Relaxed surfaces of NiAsO3 (P-31m)

Miller indices refer to the conventional cell with roughly a = 5.0 Å, c = 5.7 Å. A slab's termination, or an adsorbate's site, needn't be the most stable one. Unless it was free, the lattice is the bulk crystal's, which may come from another functional.

A (0001) slab with H2O added as an adsorbate (16 As, 2 H, 16 Ni and 49 O atoms, net moment 4 μB), relaxed in r2SCAN+U with the first 24 atoms held:
83
Lattice="4.9912 8.6451 0 -4.9912 8.6451 0 0 0 23.1708" pbc="T T F"
As 0 0.018 5.68
As 0.002 8.661 5.681
As -2.49 12.966 5.676
As 2.491 12.967 5.686
O 1.678 2.922 6.287
O -0.883 4.291 6.296
O -3.291 5.705 6.331
O 1.712 5.704 6.326
O 4.184 7.247 6.266
O -0.796 7.283 6.332
O -3.38 8.635 6.307
O 1.614 8.684 6.304
O -0.812 10.064 6.282
O 1.678 11.565 6.293
O -0.882 12.941 6.311
O -0.799 1.385 6.359
Ni 0.011 2.889 7.449
Ni -0.004 5.761 7.412
Ni -2.499 7.22 7.438
Ni 2.507 7.211 7.419
Ni -2.497 10.101 7.428
Ni -0.001 11.527 7.447
Ni -0.013 14.416 7.422
Ni 2.483 10.092 7.451
O -1.683 2.92 8.62
O 0.865 4.321 8.626
O -1.683 5.736 8.623
O 3.311 5.74 8.632
O 0.817 7.242 8.617
O 3.357 8.642 8.629
O -1.632 8.665 8.623
O -4.171 10.06 8.639
O 0.809 10.06 8.626
O -1.685 11.565 8.62
O 0.866 12.966 8.621
O 0.805 15.885 8.616
As -0.004 0.005 9.096
As -2.498 4.33 9.116
As 2.494 4.332 9.108
As -0.003 8.643 9.106
As 4.987 8.649 11.549
As 2.491 4.324 11.565
As -0.005 8.655 11.564
As 2.488 12.977 11.582
O 1.68 2.912 12.044
O -0.812 7.24 12.043
O 1.626 8.631 12.043
O -0.872 12.98 12.037
O 1.665 14.397 12.009
O -0.812 1.409 12.064
O -0.882 4.319 12.086
O 1.669 5.726 12.062
O 4.168 7.259 12.078
O -3.38 8.656 12.069
O -0.809 10.06 12.061
O 1.69 11.568 12.083
Ni 0.015 2.879 13.229
Ni -0.022 5.767 13.248
Ni -2.498 7.199 13.208
Ni 2.476 7.199 13.24
Ni 2.489 10.066 13.215
Ni -0.005 14.407 13.22
Ni -2.496 10.093 13.255
Ni 0.011 11.558 13.268
O -1.728 5.735 14.349
O 0.868 4.347 14.386
O 3.299 5.74 14.382
O 0.8 7.242 14.39
O -1.628 8.618 14.38
O 0.801 10.021 14.354
O -1.708 11.605 14.352
O 0.891 13.017 14.367
O 0.816 15.87 14.429
O 0.799 1.4 14.456
O 3.361 8.646 14.455
O 3.309 11.544 14.466
As -0.003 17.262 14.895
As 2.487 4.343 14.995
As -0.01 8.644 14.995
As -2.617 4.545 15.229
H 3.563 11.062 15.264
O 4.904 8.654 16.635
H -4.189 8.796 16.986

A (0001) slab with H2O added as an adsorbate (16 As, 2 H, 16 Ni and 49 O atoms, net moment 4 μB), relaxed in r2SCAN+U with the first 24 atoms held:
83
Lattice="4.9912 8.6451 0 -4.9912 8.6451 0 0 0 23.1708" pbc="T T F"
As 0 0.018 5.68
As 0.002 8.661 5.681
As -2.49 12.966 5.676
As 2.491 12.967 5.686
O 1.678 2.922 6.287
O -0.883 4.291 6.296
O -3.291 5.705 6.331
O 1.712 5.704 6.326
O 4.184 7.247 6.266
O -0.796 7.283 6.332
O -3.38 8.635 6.307
O 1.614 8.684 6.304
O -0.812 10.064 6.282
O 1.678 11.565 6.293
O -0.882 12.941 6.311
O -0.799 1.385 6.359
Ni 0.011 2.889 7.449
Ni -0.004 5.761 7.412
Ni -2.499 7.22 7.438
Ni 2.507 7.211 7.419
Ni -2.497 10.101 7.428
Ni -0.001 11.527 7.447
Ni -0.013 14.416 7.422
Ni 2.483 10.092 7.451
O -1.685 2.921 8.612
O 0.867 4.322 8.625
O -1.683 5.738 8.621
O 3.309 5.741 8.632
O 0.817 7.239 8.633
O 3.36 8.641 8.628
O -1.635 8.665 8.635
O -4.17 10.057 8.633
O 0.809 10.062 8.639
O -1.684 11.563 8.625
O 0.864 12.964 8.615
O 0.806 15.886 8.611
As -0.001 0.004 9.116
As -2.5 4.33 9.111
As 2.494 4.333 9.11
As -0.004 8.643 9.086
As 2.488 4.319 11.571
As -4.988 8.646 11.576
As -0.009 8.647 11.553
As 2.489 12.962 11.567
O 1.673 2.915 12.043
O -0.867 4.321 12.016
O -3.354 8.632 12.05
O 4.171 10.057 12.011
O 1.672 11.548 12.033
O -0.875 12.99 12.049
O 1.666 14.378 12.009
O -0.81 15.869 12.03
O 1.675 5.73 12.074
O -0.814 7.27 12.146
O 1.586 8.638 12.141
O -0.797 10.019 12.173
Ni -0.024 5.716 13.229
Ni -2.552 7.185 13.244
Ni 2.534 7.18 13.232
Ni 2.531 10.109 13.248
Ni 0 14.427 13.237
Ni -0.022 2.873 13.27
Ni -2.553 10.088 13.263
Ni 0.025 11.582 13.252
O 0.76 1.36 14.335
O -1.702 5.744 14.337
O -1.696 11.577 14.343
O 3.268 11.621 14.336
O 0.885 4.34 14.388
O 3.351 8.621 14.354
O 0.875 13.025 14.351
O -1.683 14.369 14.411
O 0.785 15.879 14.371
O 0.814 7.206 14.503
O 0.82 10.082 14.534
O -1.648 8.647 14.582
As -0.002 8.643 14.698
As -2.493 12.954 15.006
As -2.504 4.358 15.072
As 4.962 8.631 15.086
O 0.364 8.626 16.738
H 0.94 7.848 16.829
H 0.934 9.408 16.838

A (0001) slab with H2O added as an adsorbate (16 As, 2 H, 16 Ni and 49 O atoms, net moment 4 μB), relaxed in r2SCAN+U with the first 24 atoms held:
83
Lattice="4.9912 8.6451 0 -4.9912 8.6451 0 0 0 23.1708" pbc="T T F"
As 0 0.018 5.68
As 0.002 8.661 5.681
As -2.49 12.966 5.676
As 2.491 12.967 5.686
O 1.678 2.922 6.287
O -0.883 4.291 6.296
O -3.291 5.705 6.331
O 1.712 5.704 6.326
O 4.184 7.247 6.266
O -0.796 7.283 6.332
O -3.38 8.635 6.307
O 1.614 8.684 6.304
O -0.812 10.064 6.282
O 1.678 11.565 6.293
O -0.882 12.941 6.311
O -0.799 1.385 6.359
Ni 0.011 2.889 7.449
Ni -0.004 5.761 7.412
Ni -2.499 7.22 7.438
Ni 2.507 7.211 7.419
Ni -2.497 10.101 7.428
Ni -0.001 11.527 7.447
Ni -0.013 14.416 7.422
Ni 2.483 10.092 7.451
O -1.685 2.923 8.626
O 0.867 4.318 8.622
O -1.685 5.741 8.623
O 3.311 5.739 8.63
O 0.819 7.24 8.612
O 3.355 8.643 8.639
O -1.63 8.663 8.625
O 0.81 10.057 8.623
O -1.684 11.563 8.612
O 0.864 12.969 8.621
O 0.806 15.884 8.631
O -4.171 10.061 8.652
As -2.5 4.335 9.109
As 2.495 4.328 9.113
As 0 8.639 9.112
As 4.986 8.651 9.088
As 2.492 4.316 11.57
As 0.004 8.648 11.574
As 4.982 8.645 11.554
As 2.492 12.968 11.57
O 1.675 2.903 12.036
O -0.871 4.346 12.05
O 1.668 5.731 12.009
O -0.811 7.226 12.025
O 1.639 8.633 12.044
O -0.819 10.059 12.01
O 1.676 11.562 12.041
O -0.862 12.967 12.013
O -3.406 8.635 12.145
O 1.679 14.377 12.08
O 4.179 7.269 12.151
O 4.195 10.019 12.173
Ni 0.002 5.782 13.237
Ni -2.457 7.18 13.237
Ni 2.438 7.185 13.244
Ni -2.458 10.106 13.248
Ni -0.02 14.36 13.231
Ni 0.026 2.936 13.253
Ni 2.439 10.089 13.26
Ni -0.016 11.518 13.267
O 3.289 5.741 14.334
O 0.762 10.004 14.332
O -1.72 11.62 14.333
O 3.297 11.576 14.342
O 0.878 4.379 14.355
O -1.678 5.723 14.413
O 0.785 7.235 14.366
O -1.638 8.621 14.353
O 0.888 12.983 14.389
O 0.82 1.434 14.533
O 0.814 15.85 14.51
O 3.341 8.646 14.576
As 4.988 8.642 14.697
As 2.501 12.953 15.008
As 2.49 4.354 15.072
As -0.026 8.632 15.088
O -4.649 8.623 16.746
H -4.076 7.843 16.843
H -4.076 9.4 16.859

A (0001) slab with H2O added as an adsorbate (16 As, 2 H, 16 Ni and 49 O atoms, net moment 4 μB), relaxed in r2SCAN+U with the first 24 atoms held:
83
Lattice="4.9912 8.6451 0 -4.9912 8.6451 0 0 0 23.1708" pbc="T T F"
As 0 0.018 5.68
As 0.002 8.661 5.681
As -2.49 12.966 5.676
As 2.491 12.967 5.686
O 1.678 2.922 6.287
O -0.883 4.291 6.296
O -3.291 5.705 6.331
O 1.712 5.704 6.326
O 4.184 7.247 6.266
O -0.796 7.283 6.332
O -3.38 8.635 6.307
O 1.614 8.684 6.304
O -0.812 10.064 6.282
O 1.678 11.565 6.293
O -0.882 12.941 6.311
O -0.799 1.385 6.359
Ni 0.011 2.889 7.449
Ni -0.004 5.761 7.412
Ni -2.499 7.22 7.438
Ni 2.507 7.211 7.419
Ni -2.497 10.101 7.428
Ni -0.001 11.527 7.447
Ni -0.013 14.416 7.422
Ni 2.483 10.092 7.451
O -1.683 2.92 8.62
O 0.865 4.321 8.626
O -1.684 5.736 8.623
O 3.311 5.74 8.632
O 0.817 7.242 8.617
O 3.357 8.642 8.629
O -1.631 8.665 8.623
O -4.171 10.059 8.639
O 0.809 10.06 8.626
O -1.685 11.565 8.62
O 0.866 12.966 8.621
O 0.805 15.885 8.616
As -0.004 0.005 9.096
As -2.498 4.329 9.115
As 2.494 4.332 9.107
As -0.003 8.643 9.106
As 4.988 8.647 11.549
As 2.491 4.322 11.565
As -0.005 8.653 11.564
As 2.489 12.975 11.581
O 1.68 2.91 12.045
O -0.811 7.238 12.043
O 1.627 8.63 12.044
O -0.872 12.978 12.037
O 1.666 14.395 12.006
O -0.811 1.406 12.066
O -0.881 4.316 12.084
O 1.67 5.724 12.062
O 4.168 7.257 12.077
O -3.379 8.653 12.069
O -0.81 10.058 12.062
O 1.692 11.565 12.082
Ni 0.015 2.877 13.228
Ni -0.021 5.764 13.248
Ni -2.497 7.196 13.208
Ni 2.476 7.198 13.241
Ni 2.491 10.064 13.217
Ni -0.003 14.405 13.22
Ni -2.497 10.09 13.255
Ni 0.011 11.556 13.268
O -1.728 5.732 14.346
O 0.868 4.344 14.385
O 3.299 5.737 14.381
O -4.17 7.222 14.431
O 0.801 7.24 14.391
O -1.628 8.616 14.38
O 0.801 10.018 14.354
O -1.708 11.602 14.351
O 0.891 13.014 14.365
O 0.796 1.396 14.453
O 3.362 8.648 14.457
O 3.308 11.545 14.47
As -0.002 17.258 14.897
As 2.487 4.339 14.994
As -0.01 8.642 14.994
As -2.617 4.543 15.23
H 3.569 11.071 15.271
O 4.906 8.64 16.636
H -4.179 8.667 16.992

A (0001) slab (16 As, 16 Ni and 48 O atoms, net moment 2 μB), relaxed in r2SCAN+U with the first 24 atoms held:
80
Lattice="4.9912 8.6451 0 -4.9912 8.6451 0 0 0 23.1708" pbc="T T F"
As 0 0.018 5.68
As 0.002 8.661 5.681
As -2.49 12.966 5.676
As 2.491 12.967 5.686
O 1.678 2.922 6.287
O -0.883 4.291 6.296
O -3.291 5.705 6.331
O 1.712 5.704 6.326
O 4.184 7.247 6.266
O -0.796 7.283 6.332
O -3.38 8.635 6.307
O 1.614 8.684 6.304
O -0.812 10.064 6.282
O 1.678 11.565 6.293
O -0.882 12.941 6.311
O -0.799 1.385 6.359
Ni 0.011 2.889 7.449
Ni -0.004 5.761 7.412
Ni -2.499 7.22 7.438
Ni 2.507 7.211 7.419
Ni -2.497 10.101 7.428
Ni -0.001 11.527 7.447
Ni -0.013 14.416 7.422
Ni 2.483 10.092 7.451
O -1.684 2.922 8.618
O 0.865 4.321 8.626
O -1.683 5.738 8.623
O 3.31 5.739 8.632
O 0.817 7.241 8.614
O 3.358 8.643 8.628
O -1.63 8.665 8.622
O -4.172 10.06 8.638
O 0.809 10.06 8.626
O -1.684 11.564 8.618
O 0.863 12.967 8.62
O 0.804 15.887 8.615
As -0.004 0.007 9.106
As -2.499 4.331 9.106
As 2.494 4.331 9.106
As -0.001 8.642 9.105
As 0 8.644 11.563
As -2.5 12.956 11.563
As 2.495 12.965 11.563
As -0.005 17.279 11.563
O 1.669 2.907 12.039
O -0.867 4.304 12.048
O -0.81 7.23 12.046
O 4.166 7.229 12.041
O -3.367 8.649 12.042
O 1.629 8.627 12.047
O -0.824 10.046 12.044
O 1.686 11.551 12.048
O -0.871 12.973 12.041
O 1.672 14.368 12.046
O 1.683 5.726 12.053
O 4.178 10.048 12.056
Ni -0.005 2.866 13.247
Ni 0.008 5.754 13.225
Ni -2.497 7.205 13.225
Ni 2.491 7.189 13.246
Ni -2.513 10.077 13.245
Ni 2.504 10.076 13.228
Ni -0.002 11.528 13.224
Ni -0.016 14.4 13.247
O -1.7 5.69 14.319
O 0.795 10.011 14.32
O -1.709 11.587 14.322
O 0.787 15.91 14.323
O 0.805 1.4 14.399
O 0.875 4.338 14.361
O 3.3 5.723 14.4
O 0.805 7.229 14.391
O -1.618 8.609 14.371
O 3.37 8.66 14.362
O 3.301 11.552 14.393
O 0.877 12.932 14.371
As 2.485 4.313 14.991
As -0.002 8.639 14.983
As 4.981 8.636 14.993
As 2.493 12.963 14.984
